Relaxed surfaces of La3Cu2In3 (P-62m)

Miller indices refer to the conventional cell with roughly a = 7.8 Å, c = 4.0 Å. A slab's termination, or an adsorbate's site, needn't be the most stable one. Unless it was free, the lattice is the bulk crystal's, which may come from another functional.

A (11-21) slab (8 Cu, 12 In and 12 La atoms), relaxed in r2SCAN with the first 16 atoms held:
32
Lattice="8.719 0 0 -1.4921 8.5904 0 0 0 25.5189" pbc="T T F"
In 3.553 4.223 10.622
La 1.39 1.653 11.207
In 6.956 0.361 11.431
In -0.834 6.916 11.431
La 6.706 3.737 11.839
La 2.535 7.246 11.839
Cu 4.359 1.727 12.095
Cu 0.956 4.591 12.095
In 5.464 6.495 13.424
La 3.302 3.925 14.009
In 2.569 0.598 14.233
In 0.149 2.634 14.233
La 5.938 0.928 14.641
La -0.102 6.01 14.641
Cu 6.271 4 14.897
Cu 2.867 6.863 14.897
In 1.891 2.248 8.058
La 6.988 8.307 8.487
La 5.017 1.694 8.937
In 6.201 5.026 8.857
La 0.811 5.233 8.937
In 3.891 6.97 8.857
Cu 7.974 2.651 9.205
Cu 1.247 8.31 9.205
In 0.032 0.038 16.272
La 5.153 6.125 16.821
In 4.418 2.794 16.991
In 1.997 4.831 16.991
Cu 6.091 0.536 17.443
La 7.816 3.093 17.376
Cu -0.515 6.093 17.443
La 1.71 8.23 17.376

A (11-21) slab (16 Cu, 24 In and 24 La atoms), relaxed in r2SCAN with the first 20 atoms held:
64
Lattice="8.719 0 0 2.9843 17.1807 0 0 0 26.847" pbc="T T F"
Cu 4.359 1.727 11.51
Cu 7.763 4.591 11.51
Cu 5.852 10.318 11.51
Cu 9.255 13.181 11.51
In 1.641 8.413 12.838
In 3.133 17.004 12.838
La 6.706 2.393 13.424
La 8.198 10.984 13.424
In 3.553 3.684 13.647
In 5.973 5.721 13.647
In 5.045 12.275 13.647
In 7.465 14.311 13.647
La 3.302 0.309 14.055
La 9.342 5.39 14.055
La 4.794 8.899 14.055
La 10.834 13.98 14.055
Cu 0.956 2.319 14.312
Cu 7.763 8.045 14.312
Cu 2.448 10.909 14.312
Cu 9.255 16.636 14.312
La 4.68 15.15 7.879
In 10.281 16.507 8.338
In 0.856 1.258 8.361
In 8.842 8.054 8.415
In 2.321 9.932 8.357
La 9.664 13.252 8.445
La 4.22 1.139 8.495
La 8.346 4.697 8.549
La 5.689 10.01 8.497
Cu 3.872 12.393 8.756
Cu 7.594 15.385 8.769
Cu 2.409 3.553 8.944
Cu 6.234 6.964 8.906
In 6.991 2.074 10.067
In 8.495 10.641 10.164
In 3.965 8.075 10.463
La 4.749 4.733 10.553
In 1.643 6.151 10.611
La 6.266 13.285 10.643
In 3.045 14.617 10.693
In 5.417 16.66 10.748
La 2.937 11.232 11.343
La 1.448 2.692 11.398
La 7.339 7.608 11.368
La 8.828 16.236 11.361
In 5.18 14.615 15.591
In 5.326 4.08 16.035
In 3.398 6.245 16.025
La 8.693 0.111 16.176
La 10.015 8.751 16.197
In 6.781 10.089 16.476
In 9.327 12.178 16.452
In 5.524 1.284 16.665
In 8.023 3.386 16.727
Cu 9.546 5.692 16.849
Cu 4.34 8.699 16.788
La 6.716 6.828 16.938
La 3.843 11.699 16.883
La 8.382 15.308 16.916
La 2.44 2.988 16.985
Cu 2.507 14.378 17.01
Cu 2.956 0.064 17.065
In 6.803 12.627 17.926
La 4.838 15.097 18.665

A (20-21) slab (20 Cu, 30 In and 30 La atoms), relaxed in r2SCAN with the first 26 atoms held:
80
Lattice="11.2259 0 0 5.9387 14.4727 0 0 0 28.5562" pbc="T T F"
Cu 10.067 3.678 12.125
Cu 7.423 10.914 12.125
La 8.098 1.283 12.168
La 5.455 8.52 12.168
In 13.663 7.148 12.986
In 11.019 14.385 12.986
La 10.472 6.251 13.805
Cu 7.423 6.813 13.848
La 7.828 13.488 13.805
Cu 16.006 14.049 13.848
In 3.201 2.141 14.211
In 11.783 9.378 14.211
In 8.05 3.913 14.345
La 4.859 5.125 14.278
In 5.406 11.149 14.345
La 13.441 12.362 14.278
Cu 13.036 4.762 14.709
Cu 10.393 11.999 14.709
La 11.068 2.368 14.751
La 8.424 9.604 14.751
In 8.05 0.997 15.57
In 5.406 8.233 15.57
La 4.859 0.1 16.388
Cu 1.81 0.661 16.431
La 13.441 7.336 16.388
Cu 10.393 7.898 16.431
In 8.102 5.156 8.19
La 4.886 4.028 8.694
La 13.413 11.238 8.768
La 10.318 2.902 8.992
In 8.627 0.026 9.142
Cu 13.018 4.477 9.071
Cu 10.353 11.719 9.077
In 5.992 7.196 9.165
La 7.608 10.198 9.159
In 10.939 8.997 9.419
La 5.325 0.148 9.515
In 2.458 1.791 9.5
Cu 7.396 2.57 9.481
La 13.802 7.354 9.521
Cu 4.667 9.693 9.561
In 10.621 6.019 10.038
In 8.244 13.353 10.353
Cu 4.401 5.661 11.136
La 16.105 12.347 11.207
Cu 13.043 12.913 11.173
La 7.478 5.101 11.39
In 11.401 1.036 11.531
In 8.782 8.26 11.573
In 4.911 2.725 11.69
In 13.568 9.976 11.738
La 1.797 4.12 11.805
La 10.448 11.29 11.806
La 7.845 6.25 16.735
In 14.893 10.483 16.832
La 16.424 13.548 16.76
In 6.359 3.226 16.861
In 11.086 5.003 17.01
In 8.412 12.246 16.997
La 2.877 3.399 17.161
Cu 4.84 5.805 17.408
La 11.408 10.658 17.351
Cu 13.413 13.07 17.395
In 8.177 9.244 18.185
In 11.11 2.073 18.537
La 7.797 1.066 19.038
La 5.078 8.25 19.049
Cu 13.233 8.733 18.993
Cu 4.605 1.541 19.069
In 8.922 4.155 19.103
In 6.214 11.362 19.088
In 2.588 5.934 19.376
La 10.658 7.241 19.399
In 11.265 13.312 19.426
Cu 7.588 6.605 19.472
Cu 16.235 13.856 19.489
La 8.097 14.357 19.557
La 5.557 4.252 19.847
La 14.165 11.534 19.803
In 2.375 3.025 20.365

A (10-10) slab (8 Cu, 12 In and 12 La atoms), relaxed in r2SCAN:
32
Lattice="4.0825 0 0 0 15.4083 0 0 0 28.9839" pbc="T T F"
In 2.041 5.842 7.896
La 0 3.216 8.244
In 2.041 8.636 9.205
Cu 2.041 11.252 9.746
In 2.041 1.142 9.816
La 0 13.956 9.916
Cu 2.041 3.88 10.377
La 0 6.254 10.553
La 0 10.008 11.556
In 2.041 12.556 12.097
Cu 2.041 15.165 12.102
Cu 2.041 7.835 12.239
La 0 2.387 12.309
In 2.041 5.057 12.992
In 2.041 0.83 14.492
La 0 7.411 14.492
In 2.041 10.373 14.492
La 0 13.545 14.492
In 2.041 5.057 15.992
La 0 2.387 16.675
Cu 2.041 7.835 16.745
In 2.041 12.556 16.887
Cu 2.041 15.165 16.882
La 0 10.008 17.428
La 0 6.254 18.431
Cu 2.041 3.88 18.607
La 0 13.956 19.068
In 2.041 1.142 19.168
Cu 2.041 11.252 19.238
In 2.041 8.636 19.779
La 0 3.216 20.74
In 2.041 5.842 21.088

A (10-11) slab (16 Cu, 24 In and 24 La atoms), relaxed in r2SCAN with the first 22 atoms held:
64
Lattice="8.719 0 0 1.9116 13.8229 0 0 0 29.5693" pbc="T T F"
La 5.836 5.414 12.725
La 2.433 12.326 12.725
In 8.989 6.685 13.043
In 5.586 13.597 13.043
La 6.604 1.498 13.362
La 3.2 8.41 13.362
In 1.254 1.635 13.869
In 6.569 8.547 13.869
Cu 8.183 4.03 14.204
Cu 4.779 10.941 14.204
La 2.433 4.706 14.785
La 7.748 11.617 14.785
Cu 4.779 6.647 15.365
Cu 10.094 13.559 15.365
In 5.586 3.769 15.7
In 2.182 10.68 15.7
La 7.748 6.356 16.207
La 4.344 13.267 16.207
In 5.586 0.715 16.526
In 2.182 7.627 16.526
La 8.515 2.44 16.845
La 5.112 9.351 16.845
La 7.547 2.927 8.038
Cu 6.131 11.374 8.723
Cu 0.982 4.665 8.826
In 7.122 8.769 8.998
In 1.868 1.838 9.094
La 3.959 4.433 9.194
In 7.074 5.819 9.308
La 9.272 11.308 9.312
In 3.783 12.617 9.632
La 4.764 0.465 9.885
La 1.324 7.461 9.873
In 8.033 0.62 10.285
In 4.669 7.693 10.424
Cu 6.174 3.009 10.563
Cu 2.938 10.017 10.66
La 9.137 3.778 11.424
La 5.834 10.68 11.374
Cu 2.846 5.668 11.735
Cu 8.244 12.6 11.875
In 3.63 2.798 12.11
In 8.978 9.695 12.166
In 3.173 2.553 17.357
In 8.571 9.506 17.477
Cu 1.348 4.936 17.726
Cu 6.747 11.853 17.792
La 4.34 5.626 18.21
La 9.719 12.685 18.163
Cu 6.628 7.528 18.907
Cu 1.531 0.718 19.018
In 7.425 4.74 19.158
In 4.187 11.632 19.248
La 4.429 0.376 19.697
La 9.646 7.171 19.69
In 4.007 8.466 19.894
In 7.505 1.731 20.324
La 1.768 3.369 20.303
La 7.023 10.176 20.298
In 1.63 10.311 20.471
In 5.123 3.5 20.642
Cu 8.714 12.661 20.776
Cu 3.634 5.884 20.865
La 2.693 13.397 21.525
